Relaxed surfaces of MnIn3GaTiFe6O18 (Pnn2)

Miller indices refer to the conventional cell with roughly a = 5.7 Å, b = 12.1 Å, c = 9.8 Å. A slab's termination, or an adsorbate's site, needn't be the most stable one. Unless it was free, the lattice is the bulk crystal's, which may come from another functional.

A (010) slab (12 Fe, 2 Ga, 6 In, 2 Mn, 36 O and 2 Ti atoms, net moment 9.7 μB), relaxed in r2SCAN+U with the first 24 atoms held:
60
Lattice="5.6786 0 0 0 9.8541 0 0 0 24.8804" pbc="T T F"
O 2.822 1.657 11.417
Fe 4.738 1.657 11.355
O 0.013 3.282 11.399
Fe 1.869 3.289 11.42
O 2.835 4.912 11.43
Fe 4.742 4.908 11.396
O 5.661 6.584 11.401
O 2.852 8.209 11.419
Fe 4.708 8.217 11.398
Fe 1.903 9.835 11.423
O 5.674 9.839 11.388
Fe 1.899 6.584 11.464
O 4.795 1.752 13.417
O 4.843 4.8 13.419
O 1.931 6.676 13.445
O 4.615 8.225 13.426
O 1.946 9.763 13.436
O 1.733 3.264 13.456
In 0 0.002 14.443
In 2.839 1.647 14.443
Ti 0 3.354 14.443
Mn 2.839 4.961 14.443
In 0 6.595 14.443
Ga 2.839 8.196 14.443
O 0.904 4.819 7.474
O 3.674 6.788 7.494
O 0.807 1.502 7.559
O 3.984 3.252 7.573
O 1.052 8.412 7.567
O 3.914 9.698 7.584
Ga 0.098 3.231 8.171
Ti 2.857 8.246 8.225
In 2.855 1.624 8.307
In 0.03 6.577 8.339
In 2.847 4.904 8.356
Mn 0.034 0 8.484
O 1.783 3.231 9.435
O 4.774 8.321 9.432
O 1.792 9.816 9.446
O 4.794 1.411 9.451
O 4.715 4.991 9.499
O 1.953 6.681 9.479
O 0.886 1.732 15.514
O 3.941 3.235 15.537
O 0.796 4.784 15.525
O 3.732 6.704 15.522
O 3.721 9.739 15.537
O 1.065 8.222 15.559
Fe 3.791 3.28 17.449
Fe 3.771 6.6 17.409
Fe 3.761 9.824 17.448
Fe 0.898 1.699 17.51
Fe 0.919 4.853 17.538
Fe 0.926 8.21 17.472
O 2.904 1.631 17.811
O 2.91 4.936 17.789
O 5.613 6.661 17.857
O 2.782 8.201 17.93
O 5.607 9.75 17.879
O 5.544 3.279 18.067

A (100) slab (24 Fe, 4 Ga, 12 In, 4 Mn, 72 O and 4 Ti atoms, net moment 20 μB), relaxed in r2SCAN+U with the first 42 atoms held:
120
Lattice="9.8541 0 0 0 12.1338 0 0 0 25.4301" pbc="T T F"
Mn 0.033 0 11.295
Ga 3.269 0 11.295
In 6.574 0 11.295
O 3.282 3.023 11.308
O 6.584 3.026 11.278
O 9.839 3.012 11.291
In 0.002 6.067 11.295
Ti 3.354 6.067 11.295
In 6.595 6.067 11.295
O 3.282 9.111 11.283
O 6.584 9.108 11.313
O 9.839 9.122 11.3
O 4.8 7.09 12.131
O 1.752 7.093 12.179
Fe 4.908 9.114 12.232
Fe 1.657 9.155 12.236
O 1.749 11.136 12.203
O 4.836 11.127 12.189
Fe 8.217 9.112 12.266
O 8.225 7.084 12.359
O 8.191 11.147 12.401
O 3.264 5.08 13.029
O 3.298 1.017 13.071
Fe 3.289 3.045 13.164
Fe 9.835 3.047 13.198
Fe 6.584 3.088 13.194
O 6.676 5.069 13.227
O 9.763 5.06 13.242
O 6.68 1.026 13.251
O 9.727 1.024 13.299
In 1.668 0 14.135
In 4.929 0 14.135
Ti 8.281 0 14.135
O 1.657 3.041 14.118
O 8.209 3.044 14.148
O 4.912 3.055 14.13
In 1.647 6.067 14.135
Mn 4.961 6.067 14.135
Ga 8.196 6.067 14.135
O 4.912 9.079 14.139
O 8.209 9.09 14.122
O 1.657 9.093 14.152
O 3.256 1.004 7.491
O 6.67 1.059 7.474
O 3.323 4.899 7.464
Fe 3.303 2.967 7.601
Fe 6.605 3.029 7.588
O 6.785 4.871 7.61
O 9.779 0.889 7.671
Fe 0.011 2.956 7.654
O 9.692 4.917 7.67
Mn 4.999 5.877 8.443
O 8.259 9.207 8.389
In 4.944 0.131 8.486
O 1.727 3.03 8.543
O 4.947 2.958 8.503
In 1.65 5.754 8.488
O 4.943 9.164 8.549
O 1.617 9.602 8.514
In 1.643 11.945 8.54
Ti 8.201 0.502 8.648
O 8.147 2.647 8.606
Ga 8.239 5.843 8.559
O 6.733 6.954 9.271
O 9.823 7.004 9.279
Fe 6.626 9.035 9.256
Fe 3.29 9.109 9.345
Fe 9.837 9.065 9.295
O 6.746 11.347 9.28
O 3.19 7.003 9.51
O 3.396 11.212 9.56
O 9.649 11.326 9.634
O 8.236 5.004 10.299
Fe 1.651 2.937 10.41
Fe 4.91 3.019 10.411
Fe 8.221 3.07 10.436
O 1.677 0.956 10.48
O 4.855 1.052 10.471
O 8.266 1.057 10.467
O 1.749 4.995 10.508
O 4.817 5.045 10.46
O 6.604 7.022 14.95
O 6.676 11.062 14.922
O 3.339 7.124 14.963
O 9.782 7.119 14.959
Fe 6.578 9.003 15.02
Fe 3.294 9.137 14.994
Fe 9.837 9.086 15.019
O 9.744 11.112 14.97
O 3.309 11.071 15.131
O 4.722 5.259 15.796
O 8.117 0.936 15.92
O 8.323 5.145 15.87
Fe 4.91 2.998 16.135
Fe 8.217 3.042 16.085
O 1.819 5.28 16.15
O 1.806 0.887 16.159
O 4.896 0.937 16.151
Fe 1.699 2.968 16.174
Ti 3.273 6.569 16.782
O 3.22 8.714 16.824
O 0.016 3.097 16.882
O 6.544 3.536 16.916
In 6.57 5.878 16.89
In 0.017 6.198 16.944
O 0.02 9.025 16.927
O 6.654 9.097 16.887
In 6.577 11.821 16.942
Ga 3.312 11.91 16.871
O 3.332 3.14 17.041
Mn 0.072 11.944 16.988
O 4.852 6.956 17.759
Fe 4.938 9.023 17.776
Fe 8.23 9.034 17.829
Fe 1.678 9.096 17.842
O 1.858 10.938 17.82
O 4.765 10.984 17.76
O 8.183 7.07 17.939
O 1.743 7.126 17.956
O 8.25 10.966 17.966

A (031) slab (36 Fe, 6 Ga, 18 In, 6 Mn, 108 O and 6 Ti atoms, net moment 30 μB), relaxed in r2SCAN+U with the first 68 atoms held:
180
Lattice="5.6786 0 0 0 31.9555 0 0 0 25.955" pbc="T T F"
O 4.795 4.314 11.122
Fe 1.899 9.526 11.149
O 5.661 9.549 11.092
O 4.771 14.963 11.122
O 3.723 20.292 11.122
Fe 0.94 25.503 11.149
O 2.856 25.527 11.092
O 3.747 30.94 11.122
In 0 2.306 11.406
In 2.839 18.283 11.406
O 1.063 0.411 11.727
O 1.733 5.698 11.732
O 2.852 11.046 11.725
Fe 4.708 11.061 11.708
O 1.776 16.388 11.727
O 1.106 21.676 11.732
Fe 3.81 27.039 11.708
O 5.666 27.023 11.725
In 2.839 3.828 12.03
In 0 19.805 12.03
O 3.733 1.838 12.302
O 4.843 7.133 12.281
Fe 1.903 12.549 12.346
O 5.674 12.566 12.315
O 4.785 17.815 12.302
O 3.675 23.111 12.281
Fe 0.937 28.526 12.346
O 2.844 28.543 12.315
Ti 0 5.406 12.678
Ti 2.839 21.384 12.678
Fe 4.738 14.125 12.919
Fe 3.78 30.103 12.919
O 0.883 3.535 13.019
O 1.931 8.859 13.017
O 2.822 14.101 12.977
O 1.956 19.513 13.019
O 0.908 24.837 13.017
O 0.017 30.079 12.977
Mn 2.839 6.893 13.289
Mn 0 22.87 13.289
O 3.945 4.949 13.557
O 4.615 10.299 13.587
O 0.013 15.612 13.577
Fe 1.869 15.61 13.6
O 4.573 20.926 13.557
O 3.903 26.276 13.587
Fe 0.971 31.588 13.6
O 2.826 31.589 13.577
In 0 8.405 13.909
In 2.839 24.382 13.909
O 0.005 1.13 14.225
Fe 3.776 1.139 14.191
O 0.836 6.356 14.175
O 1.946 11.718 14.181
O 2.835 17.108 14.225
Fe 4.742 17.117 14.191
O 2.004 22.333 14.175
O 0.893 27.696 14.181
Ga 2.839 9.886 14.517
Ga 0 25.864 14.517
O 2.856 2.688 14.833
O 5.661 18.665 14.833
Fe 0.94 2.664 14.891
O 3.747 8.101 14.863
O 4.795 13.43 14.863
Fe 1.899 18.642 14.891
O 4.771 24.079 14.863
O 3.723 29.408 14.863
O 0.124 0.888 7.006
O 2.715 16.866 7.006
O 3.742 11.195 7.505
O 4.776 27.172 7.505
Fe 1.806 0.658 7.641
O 2.963 2.235 7.564
Fe 1.033 16.636 7.641
O 5.555 18.213 7.564
O 2.103 7.467 7.769
O 0.736 23.444 7.769
O 1.185 12.589 7.917
O 1.655 28.567 7.917
Fe 4.768 1.925 8.012
In 3.04 9.206 7.996
Fe 3.75 17.903 8.012
In 5.477 25.184 7.996
O 0.039 3.586 8.368
O 2.8 19.563 8.368
In 0.018 10.855 8.457
In 2.821 26.833 8.457
O 4.963 8.925 8.642
O 3.555 24.902 8.642
Fe 1.929 3.348 8.661
Ti 2.819 12.383 8.672
O 3.853 14.005 8.674
Fe 0.911 19.326 8.661
Ti 0.02 28.36 8.672
O 4.665 29.983 8.674
O 2.872 4.975 8.991
O 5.646 20.953 8.991
Fe 4.747 4.911 9.322
O 1.942 10.468 9.309
O 0.784 15.62 9.261
Fe 3.771 20.889 9.322
O 0.897 26.446 9.309
O 2.055 31.598 9.261
Fe 1.912 6.621 9.399
Fe 0.927 22.599 9.399
O 0.014 6.476 9.542
O 2.825 22.453 9.542
Mn 5.627 13.75 9.554
Mn 2.891 29.728 9.554
O 4.652 1.188 9.814
O 3.866 17.166 9.814
O 4.725 12.035 9.921
O 3.792 28.013 9.921
In 2.814 15.211 10.19
In 0.025 31.188 10.19
O 1.97 2.552 10.386
O 2.865 8.023 10.356
Fe 4.799 7.97 10.426
O 1.765 13.31 10.368
O 0.87 18.529 10.386
Fe 3.719 23.948 10.426
O 5.653 24.001 10.356
O 1.074 29.288 10.368
Ga 2.863 0.705 10.879
Ga 5.655 16.683 10.879
In 0.006 11.447 15.161
In 2.833 27.424 15.161
O 1.075 9.498 15.5
O 1.931 14.896 15.489
O 1.764 25.476 15.5
O 0.908 30.873 15.489
O 0.01 4.168 15.601
Fe 3.794 4.192 15.551
O 2.83 20.146 15.601
Fe 4.724 20.17 15.551
In 2.854 12.941 15.823
In 5.664 28.919 15.823
O 3.903 0.181 15.958
O 4.615 16.159 15.958
O 3.708 10.9 16.06
O 4.81 26.878 16.06
O 2.822 5.651 16.292
O 0.017 21.628 16.292
Fe 3.799 7.253 16.58
Ti 5.632 14.319 16.625
Fe 4.719 23.23 16.58
Ti 2.886 30.297 16.625
O 1.043 1.853 16.662
O 0.893 12.682 16.689
O 1.796 17.831 16.662
O 1.947 28.659 16.689
Fe 0.957 5.36 16.807
Fe 1.883 21.338 16.807
O 5.653 7.018 16.999
Mn 2.789 15.863 16.971
O 2.865 22.995 16.999
Mn 0.051 31.841 16.971
O 3.825 3.211 17.276
Fe 0.951 8.657 17.284
O 3.992 14.014 17.33
O 4.693 19.189 17.276
Fe 1.888 24.635 17.284
O 4.526 29.992 17.33
In 2.953 1.332 17.49
In 5.565 17.309 17.49
O 2.762 8.347 17.703
Fe 3.954 9.888 17.704
O 0.078 24.325 17.703
Fe 4.564 25.866 17.704
O 0.936 15.481 17.772
O 1.903 31.459 17.772
Ga 5.529 2.761 17.859
Ga 2.989 18.739 17.859
O 0.771 4.261 18.258
O 5.65 9.732 18.309
O 2.068 20.239 18.258
O 2.868 25.71 18.309
O 4.948 1.018 18.354
O 3.57 16.995 18.354

A (001) slab (24 Fe, 4 Ga, 12 In, 4 Mn, 72 O and 4 Ti atoms, net moment 20 μB), relaxed in r2SCAN+U with the first 60 atoms held:
120
Lattice="5.6786 0 0 0 12.1338 0 0 0 32.8965" pbc="T T F"
Ga 0 0 12.282
O 3.903 1.017 12.311
Fe 3.81 3.045 12.302
O 5.666 3.023 12.295
O 3.945 5.08 12.277
O 1.733 7.053 12.277
O 0.013 9.111 12.295
Fe 1.869 9.089 12.302
O 1.776 11.117 12.311
Ti 0 6.067 12.367
O 0.893 1.007 13.849
O 0.836 5.043 13.813
O 4.843 7.09 13.813
O 4.785 11.127 13.849
In 2.839 0 13.942
Fe 0.937 3.02 13.921
O 2.844 3.055 13.925
O 2.835 9.079 13.925
Fe 4.742 9.114 13.921
Mn 2.839 6.067 13.973
In 0 0 15.587
O 0.017 3.026 15.597
Fe 3.78 3.088 15.597
In 0 6.067 15.608
Fe 1.899 9.046 15.597
O 5.661 9.108 15.597
O 3.723 1.026 15.692
O 3.747 5.069 15.689
O 1.931 7.065 15.689
O 1.956 11.108 15.692
O 1.106 0.987 17.204
Fe 0.971 3.022 17.229
O 2.826 3.044 17.222
O 1.063 5.05 17.238
Ga 2.839 6.067 17.209
O 4.615 7.084 17.238
O 2.852 9.09 17.222
Fe 4.708 9.112 17.229
O 4.573 11.147 17.204
Ti 2.839 0 17.294
O 3.675 1.024 18.74
O 2.004 11.11 18.74
Fe 3.776 3.047 18.848
O 3.733 5.06 18.776
O 1.946 7.074 18.776
Fe 1.903 9.087 18.848
Mn 0 0 18.901
O 0.005 3.012 18.852
In 0 6.067 18.869
O 5.674 9.122 18.852
In 2.839 0 20.535
Fe 0.94 2.979 20.524
O 2.856 3.041 20.524
In 2.839 6.067 20.514
O 2.822 9.093 20.524
Fe 4.738 9.155 20.524
O 0.908 0.998 20.616
O 0.883 5.041 20.62
O 4.795 7.093 20.62
O 4.771 11.136 20.616
O 1.546 1.13 7.02
O 4.133 11.004 7.02
O 3.265 3.144 7.301
O 1.327 5.064 7.342
O 4.352 7.069 7.342
O 2.413 8.989 7.301
Fe 1.462 3.061 7.355
Fe 4.217 9.073 7.355
Ti 2.839 0 7.651
Ga 2.839 6.067 7.731
O 3.819 0.959 8.931
O 0.255 2.972 8.866
Fe 3.999 3.037 8.941
In 0 6.067 8.893
Fe 1.679 9.096 8.941
O 5.424 9.162 8.866
O 1.859 11.175 8.931
Mn 0 0 9.127
O 3.819 5.061 9.057
O 1.86 7.072 9.057
O 2.933 3.001 10.607
O 2.746 9.133 10.607
Fe 1.012 3.011 10.662
O 0.88 5.028 10.742
O 4.798 7.106 10.742
Fe 4.666 9.123 10.662
In 2.839 0 10.753
O 0.917 1.01 10.772
In 2.839 6.067 10.751
O 4.761 11.124 10.772
Ga 0 0 22.098
O 3.971 5.06 22.084
O 1.708 7.073 22.084
O 3.915 1.019 22.15
O 0.055 3.032 22.183
Fe 3.872 3.039 22.151
Ti 0 6.067 22.178
Fe 1.806 9.095 22.151
O 5.624 9.102 22.183
O 1.763 11.115 22.15
O 0.933 5.082 23.623
O 4.745 7.052 23.623
O 0.96 1.017 23.651
O 4.719 11.117 23.651
Fe 1.089 3.047 23.808
O 3 3.068 23.824
O 2.679 9.065 23.824
Fe 4.59 9.087 23.808
In 2.839 0 23.862
Mn 2.839 6.067 23.946
In 0 0 25.27
In 0 6.067 25.325
Fe 4.134 3.067 25.39
Fe 1.545 9.067 25.39
O 3.956 1.095 25.502
O 0.307 3.06 25.495
O 5.372 9.073 25.495
O 1.722 11.039 25.502
O 3.966 4.988 25.558
O 1.712 7.146 25.558
